Relaxed structures: GaSb/Hg0.375Zn0.625Se0.625Te0.375 on GaSb(110)

Each layer is strained to the substrate's lattice, and an alloy is one quasirandom cell.

Bulk Hg0.375Zn0.625Se0.625Te0.375, strained in its (110) plane (6 Hg, 10 Se, 6 Te and 10 Zn atoms), relaxed in r2SCAN+rVV10:
32
Lattice="8.6394 0 0 0 12.218 0 0 0 8.33" pbc="T T T"
Hg 0.024 6.12 1.026
Hg 4.306 6.226 1.031
Se 6.312 10.535 1.026
Te 2.323 10.553 1.028
Zn 4.436 12.133 0.976
Se 2.197 4.537 1.084
Se 6.443 4.576 1.116
Hg 8.565 11.983 1.202
Zn 2.211 3.06 3.045
Te 4.352 1.483 3.112
Te 8.614 7.936 3.139
Zn 6.414 3.175 3.151
Zn 6.317 9.274 3.157
Te 8.605 1.647 3.268
Se 4.344 7.784 3.251
Zn 2.314 9.194 3.27
Te 2.319 4.673 5.137
Se 6.297 4.69 5.119
Hg 8.562 6.1 5.247
Zn 4.414 6.291 5.203
Se 2.186 10.699 5.219
Se 6.445 10.677 5.209
Zn 8.62 11.989 5.164
Zn 4.337 12.075 5.242
Zn 2.157 9.111 7.147
Te 8.592 1.355 7.232
Hg 6.387 3.055 7.238
Se 4.342 7.785 7.159
Zn 6.458 9.188 7.248
Se 4.38 1.251 7.266
Hg 2.27 2.885 7.289
Se 8.607 7.882 7.28

A superlattice of the two layers (32 Ga, 12 Hg, 32 Sb, 20 Se, 12 Te and 20 Zn atoms), relaxed in r2SCAN:
128
Lattice="8.6394 0 0 0 12.218 0 0 0 33.9389" pbc="T T T"
Ga 4.317 6.314 1.031
Sb 2.173 10.677 1.042
Sb 6.464 10.672 1.048
Sb 2.165 4.788 1.125
Sb 6.47 4.798 1.103
Ga 0 6.311 1.059
Ga 4.323 12.208 1.06
Ga 8.633 12.153 1.174
Sb 4.313 1.665 3.137
Sb 8.638 1.666 3.181
Ga 2.16 3.214 3.249
Ga 6.471 3.203 3.222
Sb 4.314 7.776 3.239
Sb 8.638 7.785 3.253
Ga 2.165 9.302 3.269
Ga 6.467 9.294 3.273
Ga 4.318 0.163 5.336
Ga 8.635 0.165 5.364
Sb 2.154 4.69 5.436
Sb 6.478 4.688 5.411
Ga 4.317 6.206 5.367
Ga 8.636 6.216 5.376
Sb 2.156 10.854 5.397
Sb 6.476 10.851 5.402
Sb 4.316 1.657 7.529
Sb 8.632 1.664 7.538
Sb 4.316 7.77 7.508
Sb 8.633 7.776 7.514
Ga 2.158 9.302 7.541
Ga 2.157 3.177 7.599
Ga 6.471 3.184 7.583
Ga 6.47 9.307 7.555
Ga 4.317 0.129 9.687
Ga 8.636 0.122 9.672
Sb 2.158 4.723 9.741
Sb 6.475 4.723 9.733
Ga 8.636 6.248 9.666
Ga 4.317 6.252 9.672
Sb 2.158 10.819 9.709
Sb 6.475 10.817 9.733
Sb 4.311 1.666 11.845
Sb 8.636 1.664 11.812
Sb 4.311 7.779 11.827
Sb 8.637 7.767 11.82
Ga 2.153 3.196 11.912
Ga 6.474 3.186 11.9
Ga 2.15 9.303 11.878
Ga 6.477 9.293 11.906
Ga 8.632 0.145 13.958
Ga 4.322 0.164 14.013
Ga 4.322 6.226 13.951
Ga 8.63 6.233 13.957
Sb 2.161 10.847 14.031
Sb 2.162 4.709 14.097
Sb 6.47 4.709 14.076
Sb 6.472 10.84 14.068
Sb 8.622 1.699 16.069
Sb 4.321 7.748 16.09
Sb 8.613 7.772 16.082
Ga 2.159 9.23 16.128
Sb 4.338 1.551 16.247
Ga 2.207 3.106 16.237
Ga 6.429 3.145 16.238
Ga 6.452 9.289 16.233
Hg 0.012 6.005 18.138
Hg 8.565 0.004 18.161
Hg 4.321 6.1 18.239
Zn 4.434 12.114 18.266
Se 2.179 4.341 18.366
Se 6.464 4.365 18.394
Te 2.266 10.587 18.389
Se 6.369 10.554 18.365
Zn 2.201 2.855 20.348
Te 8.619 7.761 20.379
Te 4.357 1.325 20.492
Zn 6.429 2.985 20.467
Se 4.351 7.657 20.526
Zn 6.349 9.126 20.452
Te 8.603 1.463 20.579
Zn 2.294 9.039 20.557
Te 2.323 4.55 22.377
Se 6.301 4.566 22.379
Hg 8.567 5.982 22.529
Zn 4.417 6.175 22.488
Se 2.191 10.528 22.525
Se 6.454 10.514 22.514
Zn 8.628 11.813 22.464
Zn 4.341 11.904 22.596
Te 8.6 1.213 24.515
Hg 2.268 2.762 24.521
Hg 6.399 2.925 24.494
Se 4.347 7.627 24.475
Zn 2.162 8.949 24.458
Zn 6.471 9.026 24.543
Se 4.384 1.117 24.583
Se 8.615 7.718 24.593
Se 6.331 10.395 26.638
Zn 4.449 11.985 26.612
Se 2.198 4.382 26.681
Se 6.454 4.424 26.72
Hg 0.031 5.981 26.69
Hg 4.309 6.066 26.685
Te 2.326 10.412 26.658
Hg 8.578 11.865 26.833
Zn 2.216 2.903 28.636
Te 4.359 1.333 28.748
Zn 6.415 3.034 28.754
Te 8.615 7.794 28.81
Zn 6.32 9.14 28.76
Te 8.608 1.499 28.926
Se 4.352 7.651 28.9
Zn 2.318 9.049 28.894
Te 2.335 4.521 30.709
Se 6.293 4.541 30.71
Zn 4.413 6.142 30.843
Se 6.445 10.535 30.812
Zn 8.629 11.829 30.818
Hg 8.572 5.906 30.881
Se 2.191 10.545 30.852
Zn 4.328 11.938 30.888
Se 4.337 1.213 32.861
Te 8.621 1.271 32.853
Se 4.335 7.66 32.853
Zn 2.163 9.097 32.889
Zn 6.476 9.106 32.881
Hg 6.39 3.036 32.987
Se 8.631 7.719 32.964
Hg 2.252 2.954 33.068
